Relaxed structures: Cmcm DyCl3(001) on Cmcm Sr3Sn2O7(100)

3 cells of DyCl3(001) on 2 of Sr3Sn2O7(100), with [3-10] along [01-1]; the film is strained by +0.8% and −1.8% in the plane and +0.2% along its normal. The learned potential PET-MAD placed the film on the substrate, for up to three pairs of terminations. DFT then relaxed up to 6 Å on each side of the interface, with the rest of the substrate held and the rest of the film rigid, and the same atoms of each slab alone.

The interface (45 Cl, 15 Dy, 56 O, 16 Sn and 24 Sr atoms), relaxed in r2SCAN+rVV10:
156
Lattice="5.7091 5.7909 0 -5.7091 5.7909 0 0 0 56" pbc="T T F"
O 1.438 1.78 7.432
O -1.439 4.007 7.432
O 1.438 7.571 7.432
O -1.439 9.798 7.432
Sr -1.438 1.554 7.652
Sr 1.43 4.234 7.654
Sr -1.438 7.345 7.652
Sr 1.43 10.025 7.654
O -2.864 5.782 9.19
O -0.008 5.796 9.176
O 2.845 5.782 9.19
O 5.701 5.796 9.176
Sn -1.427 4.35 9.431
Sn 4.282 4.35 9.431
Sn -4.283 7.228 9.431
Sn 1.426 7.228 9.431
O 0.005 2.9 9.741
O -2.849 8.678 9.749
O 0.005 8.69 9.741
O 2.86 8.678 9.749
O -1.427 4.738 11.45
O 4.282 4.738 11.45
Sr -1.428 1.466 11.461
Sr 1.431 4.325 11.46
O -4.288 6.843 11.45
O 1.421 6.843 11.45
Sr -1.428 7.257 11.461
Sr 1.431 10.116 11.46
O -2.854 2.896 13.171
O 0 2.896 13.171
O 2.854 2.895 13.171
O 0 8.686 13.171
Sn -1.427 4.349 13.467
Sn 4.282 4.349 13.467
Sn -4.282 7.233 13.467
Sn 1.427 7.233 13.467
O 0 0 13.709
O -2.854 5.791 13.709
O 0 5.791 13.709
O 2.854 5.791 13.709
Sr -1.427 1.51 15.282
Sr 1.427 4.281 15.282
Sr -1.427 7.301 15.282
Sr 1.427 10.072 15.282
O 1.427 1.758 15.493
O -1.427 4.033 15.493
O 1.427 7.549 15.493
O -1.427 9.824 15.493
O -4.282 4.654 17.665
O 1.427 4.654 17.665
O -1.427 6.928 17.665
O 4.282 6.928 17.665
Sr -1.427 4.405 17.876
Sr 4.282 4.405 17.876
Sr -4.282 7.177 17.876
Sr 1.427 7.177 17.876
O -2.854 2.896 19.449
O 0 2.896 19.449
O 2.854 2.895 19.449
O 0 8.686 19.449
Sn -1.427 1.453 19.691
Sn 1.427 4.338 19.691
Sn -1.427 7.244 19.691
Sn 1.427 10.128 19.691
O 0 0 19.987
O -2.854 5.791 19.987
O 0 5.791 19.987
O 2.854 5.791 19.987
O -1.488 1.819 21.713
O 1.356 3.977 21.714
Sr -1.367 4.344 21.697
Sr -4.222 7.24 21.689
Sr 1.496 7.226 21.697
O -1.494 7.622 21.713
O 1.365 9.746 21.713
Sr -1.36 10.145 21.699
O 0.188 0.207 23.434
O -2.677 5.582 23.451
O 3.039 5.569 23.456
O 0.17 6.019 23.465
Sn 1.378 4.343 23.738
Sn 4.247 7.236 23.741
Sn -1.482 7.253 23.737
Sn 1.387 10.117 23.734
O 2.581 2.67 23.949
O -0.272 3.132 23.944
O 2.588 8.436 23.946
O -0.274 8.919 23.973
Sr 1.26 1.306 25.531
Sr 1.195 7.157 25.546
Sr 4.056 4.441 25.582
Sr -1.616 4.455 25.556
O -4.188 4.649 25.729
O 1.475 4.704 25.731
O 4.389 6.883 25.738
O -1.405 6.929 25.759
Cl 2.081 2.837 28.267
Cl 0.243 8.672 28.285
Cl -1.715 2.962 28.372
Cl -3.629 5.731 29.745
Cl 0.243 5.748 29.727
Cl 3.999 5.784 29.721
Dy 0.202 1.87 29.942
Dy -1.696 7.591 29.855
Dy 2.107 7.691 29.966
Cl 2.135 3.086 31.45
Cl -1.688 3.108 31.516
Cl 0.167 8.885 31.464
Cl 0.206 0.67 32.535
Cl -1.697 6.458 32.531
Cl 2.106 6.465 32.536
Dy -1.698 1.95 34.105
Cl -3.601 3.795 34.105
Cl 0.205 3.795 34.105
Dy -3.601 7.741 34.105
Dy 0.205 7.741 34.105
Cl -1.698 9.586 34.105
Cl 0.205 0.685 35.663
Cl -1.698 6.476 35.663
Cl 2.108 6.476 35.663
Cl -1.698 3.081 36.787
Cl 2.109 3.081 36.787
Cl 0.206 8.872 36.787
Dy 0.205 1.815 38.345
Cl -3.601 5.761 38.345
Cl 0.206 5.761 38.345
Cl 4.011 5.761 38.345
Dy -1.698 7.606 38.345
Dy 2.108 7.606 38.345
Cl -1.698 3.081 39.902
Cl 2.108 3.08 39.902
Cl 0.205 8.871 39.902
Cl 0.205 0.685 41.026
Cl -1.698 6.476 41.026
Cl 2.108 6.476 41.026
Dy -1.698 1.95 42.584
Cl -3.601 3.795 42.584
Cl 0.205 3.795 42.584
Dy -3.601 7.741 42.584
Dy 0.205 7.741 42.584
Cl -1.698 9.586 42.584
Cl 0.207 0.674 44.152
Cl -1.696 6.465 44.152
Cl 2.11 6.465 44.152
Cl -1.7 3.093 45.261
Cl 2.106 3.093 45.261
Cl 0.203 8.884 45.261
Dy 0.201 1.842 46.807
Dy -1.702 7.633 46.807
Dy 2.104 7.633 46.807
Cl -3.603 5.732 46.939
Cl 0.203 5.732 46.939
Cl 4.009 5.732 46.939
Cl -1.701 2.792 48.478
Cl 2.105 2.792 48.478
Cl 0.202 8.583 48.478

The strained slab of Cmcm DyCl3(001) alone (45 Cl and 15 Dy atoms), relaxed in r2SCAN+rVV10:
60
Lattice="5.7091 5.7909 0 -5.7091 5.7909 0 0 0 33.6" pbc="T T F"
Cl -1.693 2.759 6.701
Cl 2.113 2.76 6.701
Cl 0.21 8.551 6.701
Cl -3.595 5.696 8.233
Cl 0.211 5.697 8.231
Cl 4.016 5.697 8.233
Dy 0.21 1.815 8.366
Dy -1.693 7.606 8.366
Dy 2.113 7.607 8.366
Cl -1.692 3.068 9.909
Cl 2.114 3.068 9.909
Cl 0.21 8.86 9.909
Cl 0.211 0.653 10.998
Cl -1.692 6.444 10.998
Cl 2.115 6.444 10.998
Dy -1.692 1.93 12.561
Cl -3.595 3.776 12.561
Cl 0.211 3.776 12.561
Dy -3.595 7.721 12.561
Dy 0.211 7.721 12.561
Cl -1.692 9.566 12.561
Cl 0.211 0.665 14.119
Cl -1.692 6.456 14.119
Cl 2.115 6.456 14.119
Cl -1.691 3.061 15.243
Cl 2.115 3.061 15.243
Cl 0.212 8.852 15.243
Dy 0.212 1.796 16.801
Cl -3.594 5.742 16.801
Cl 0.212 5.742 16.801
Cl 4.018 5.742 16.801
Dy -1.692 7.587 16.801
Dy 2.115 7.587 16.801
Cl -1.691 3.061 18.358
Cl 2.115 3.061 18.358
Cl 0.212 8.852 18.358
Cl 0.212 0.665 19.483
Cl -1.692 6.456 19.483
Cl 2.115 6.456 19.483
Dy -1.692 1.93 21.04
Cl -3.595 3.776 21.041
Cl 0.211 3.776 21.041
Dy -3.595 7.721 21.04
Dy 0.211 7.721 21.04
Cl -1.692 9.566 21.041
Cl 0.213 0.654 22.608
Cl -1.69 6.445 22.608
Cl 2.116 6.445 22.608
Cl -1.694 3.073 23.717
Cl 2.112 3.073 23.717
Cl 0.209 8.864 23.717
Dy 0.207 1.823 25.263
Dy -1.696 7.614 25.263
Dy 2.11 7.614 25.263
Cl -3.597 5.712 25.395
Cl 0.209 5.712 25.395
Cl 4.015 5.712 25.395
Cl -1.694 2.773 26.934
Cl 2.112 2.773 26.934
Cl 0.209 8.564 26.934
